Relaxed structures: I-42d CuAlSe2(110) on Fd-3m MgSc2S4(110)

2 cells of CuAlSe2(110) on 1 of MgSc2S4(110), with [1-10] along [1-10]; the film is strained by −3.4% and −4.6% in the plane and +3.5% along its normal. The learned potential PET-MAD placed the film on the substrate, for up to three pairs of terminations. DFT then relaxed up to 6 Å on each side of the interface, with the rest of the substrate held and the rest of the film rigid, and the same atoms of each slab alone.

The interface (24 Al, 24 Cu, 10 Mg, 40 S, 20 Sc and 48 Se atoms), relaxed in r2SCAN+rVV10:
166
Lattice="7.5195 0 0 0 10.6342 0 0 0 57.6" pbc="T T F"
S 3.776 6.367 7.048
S 3.757 1.553 7.385
Sc 3.76 4.106 7.568
Mg 3.76 7.926 8.879
S 1.801 9.395 9.124
S 5.714 9.401 9.129
Sc 2.06 1.17 9.227
Sc 5.458 1.175 9.226
S 1.918 3.827 9.181
S 5.599 3.829 9.186
Mg -0.001 5.178 9.452
S 0.001 1.29 10.778
Sc 0 9.346 10.891
S 3.757 1.477 10.999
Sc 3.76 4.069 11.078
S 3.759 6.582 11.1
S 7.518 6.778 11.138
Mg 3.76 0 12.889
Mg 0 2.659 12.889
S 1.991 4.066 12.889
S 5.529 4.066 12.889
Sc 1.88 6.646 12.889
Sc 5.64 6.646 12.889
S 1.769 9.226 12.889
S 5.751 9.226 12.889
S 3.76 6.568 14.658
S 0 6.725 14.658
Sc 3.76 3.988 14.769
Sc 0 9.305 14.769
S 0 1.251 14.879
S 3.76 1.408 14.879
Sc 1.88 1.329 16.648
Sc 5.64 1.329 16.648
S 1.991 3.909 16.648
S 5.529 3.909 16.648
Mg 0 5.317 16.648
Mg 3.76 7.976 16.648
S 1.769 9.383 16.648
S 5.751 9.383 16.648
S 0 1.251 18.417
S 3.76 1.408 18.417
Sc 3.76 3.988 18.528
Sc 0 9.305 18.528
S 3.76 6.568 18.639
S 0 6.725 18.639
Mg 3.746 10.485 20.282
Mg 0.012 2.642 20.408
S 1.979 4.085 20.358
S 5.556 4.082 20.367
Sc 1.874 6.678 20.431
Sc 5.631 6.67 20.421
S 5.771 9.197 20.395
S 1.705 9.216 20.452
Sc 3.777 4.065 22.143
S 3.889 1.429 22.16
S 3.729 6.599 22.241
S 7.502 6.661 22.223
S 0.064 1.194 22.398
Sc 7.432 9.216 22.423
Sc 2.144 1.074 23.872
Sc 5.604 1.24 23.922
S 1.876 3.571 23.856
S 5.499 4.021 24.093
S 5.565 9.442 24.094
Mg 0.168 5.282 24.263
S 1.58 9.421 24.268
Mg 3.533 8.038 24.48
Sc 3.52 4.044 25.609
S 2.023 6.159 25.744
S 3.916 1.424 25.806
Se 6.989 3.371 27.176
Se 3.568 8.857 27.31
Se 7.274 8.759 27.496
Al 1.754 7.443 27.629
Al 5.137 2.031 27.74
Se 3.273 3.475 28.137
Cu 5.292 7.735 28.324
Cu 1.141 2.38 28.382
Cu 7.271 4.338 29.387
Cu 3.607 9.708 29.539
Al 7.248 9.869 29.58
Se 5.365 0.687 29.684
Se 1.429 6.122 29.65
Se 1.68 0.588 29.761
Se 5.456 5.967 29.814
Al 3.38 4.891 30.014
Al 1.587 1.934 31.734
Cu 5.408 1.941 31.728
Se 7.266 3.408 31.699
Se 3.49 8.682 31.74
Se 7.261 8.755 31.718
Se 3.49 3.342 31.808
Cu 1.588 7.263 31.751
Al 5.419 7.318 31.777
Se 1.598 0.72 33.776
Se 5.371 0.716 33.806
Cu 3.486 4.595 33.784
Al 7.243 4.633 33.789
Se 1.611 6.034 33.806
Se 5.358 6.037 33.776
Cu 7.246 9.912 33.784
Al 3.484 9.95 33.789
Cu 1.608 1.935 35.831
Al 5.364 1.975 35.829
Se 3.479 3.38 35.842
Se 7.253 3.374 35.813
Al 1.604 7.292 35.829
Cu 5.368 7.252 35.831
Se 3.493 8.691 35.813
Se 7.239 8.697 35.842
Se 1.611 0.716 37.884
Se 5.358 0.72 37.854
Al 3.484 4.633 37.867
Cu 7.246 4.595 37.862
Se 1.598 6.037 37.854
Se 5.371 6.034 37.884
Cu 3.486 9.912 37.862
Al 7.243 9.95 37.867
Cu 5.368 1.935 39.909
Al 1.604 1.975 39.908
Se 3.493 3.374 39.891
Se 7.239 3.38 39.92
Cu 1.608 7.252 39.909
Al 5.364 7.292 39.908
Se 3.479 8.697 39.92
Se 7.253 8.691 39.891
Se 1.598 0.72 41.932
Cu 3.486 4.595 41.941
Al 7.243 4.633 41.946
Se 5.358 6.037 41.932
Cu 7.246 9.912 41.941
Al 3.484 9.95 41.946
Se 5.371 0.716 41.962
Se 1.611 6.034 41.962
Cu 1.608 1.935 43.987
Al 5.364 1.975 43.986
Se 3.479 3.38 43.999
Se 7.253 3.374 43.969
Al 1.604 7.292 43.986
Cu 5.368 7.252 43.987
Se 3.493 8.691 43.969
Se 7.239 8.697 43.999
Se 1.613 0.744 46.033
Se 5.377 0.727 46.044
Al 3.51 4.635 46.006
Cu 7.247 4.604 46.009
Se 1.617 6.044 46.044
Se 5.373 6.061 46.033
Cu 3.487 9.921 46.009
Al 7.27 9.952 46.006
Se 3.546 3.299 47.962
Se 7.127 3.355 48.038
Se 7.306 8.616 47.962
Se 3.367 8.673 48.038
Al 1.55 2.025 48.069
Al 5.31 7.342 48.069
Cu 5.333 1.646 48.348
Cu 1.573 6.963 48.348
Cu 3.378 5.093 49.413
Cu 7.138 10.411 49.413
Al 7.406 5.197 49.492
Al 3.646 10.514 49.492
Se 1.618 0.862 50.12
Se 5.378 6.179 50.12
Se 5.425 0.782 50.572
Se 1.665 6.1 50.572

The strained slab of I-42d CuAlSe2(110) alone (24 Al, 24 Cu and 48 Se atoms), relaxed in r2SCAN+rVV10:
96
Lattice="7.5195 0 0 0 10.6342 0 0 0 38.4" pbc="T T F"
Se 7.3 3.447 7.489
Se 3.543 8.764 7.491
Se 3.492 3.492 7.952
Se 7.254 8.81 7.952
Al 5.535 2.53 8.59
Al 1.777 7.848 8.591
Cu 1.477 2.432 8.664
Cu 5.24 7.747 8.662
Cu 7.21 4.306 9.718
Cu 3.45 9.624 9.718
Se 5.235 0.684 10.041
Al 3.416 4.663 10.004
Se 1.475 6.001 10.041
Al 7.176 9.981 10.004
Se 1.653 0.631 10.111
Se 5.413 5.947 10.111
Se 3.482 3.398 12.048
Se 7.243 3.381 12.032
Se 3.483 8.699 12.032
Se 7.242 8.715 12.048
Cu 5.355 1.94 12.073
Al 1.617 1.966 12.079
Cu 1.595 7.257 12.073
Al 5.377 7.283 12.078
Se 1.586 0.711 14.09
Se 5.359 0.707 14.12
Cu 3.474 4.586 14.098
Al 7.231 4.623 14.103
Se 1.6 6.024 14.12
Se 5.346 6.028 14.09
Al 3.472 9.941 14.103
Cu 7.234 9.903 14.098
Cu 1.597 1.926 16.145
Al 5.352 1.966 16.143
Se 7.241 3.365 16.127
Cu 5.356 7.243 16.145
Al 1.592 7.283 16.143
Se 3.481 8.682 16.127
Se 3.467 3.37 16.156
Se 7.227 8.687 16.156
Se 1.6 0.707 18.198
Se 5.346 0.711 18.168
Al 3.472 4.623 18.181
Cu 7.234 4.586 18.177
Se 1.586 6.028 18.168
Se 5.359 6.024 18.198
Cu 3.474 9.903 18.177
Al 7.231 9.941 18.181
Cu 5.356 1.926 20.223
Al 1.592 1.966 20.222
Se 3.481 3.365 20.205
Se 7.227 3.37 20.235
Cu 1.597 7.243 20.223
Al 5.352 7.283 20.222
Se 3.467 8.687 20.235
Se 7.241 8.682 20.205
Se 1.586 0.711 22.246
Se 5.346 6.028 22.246
Se 5.359 0.707 22.276
Cu 3.474 4.586 22.255
Al 7.231 4.623 22.26
Se 1.6 6.024 22.276
Al 3.472 9.941 22.26
Cu 7.234 9.903 22.255
Cu 1.597 1.926 24.301
Al 5.352 1.966 24.3
Se 3.467 3.37 24.313
Se 7.241 3.365 24.283
Cu 5.356 7.243 24.301
Al 1.592 7.283 24.3
Se 3.481 8.682 24.283
Se 7.227 8.687 24.313
Se 1.601 0.734 26.347
Al 3.498 4.626 26.32
Cu 7.235 4.595 26.323
Se 5.361 6.051 26.347
Cu 3.476 9.912 26.323
Al 7.258 9.943 26.32
Se 5.365 0.717 26.358
Se 1.605 6.034 26.358
Se 3.534 3.289 28.277
Se 7.294 8.606 28.277
Al 1.538 2.015 28.383
Se 7.115 3.346 28.352
Al 5.298 7.332 28.383
Se 3.355 8.663 28.352
Cu 5.321 1.636 28.662
Cu 1.561 6.953 28.662
Cu 3.366 5.084 29.727
Cu 7.126 10.401 29.727
Al 7.394 5.188 29.806
Al 3.634 10.505 29.806
Se 1.606 0.852 30.434
Se 5.366 6.17 30.434
Se 5.413 0.773 30.886
Se 1.654 6.09 30.886
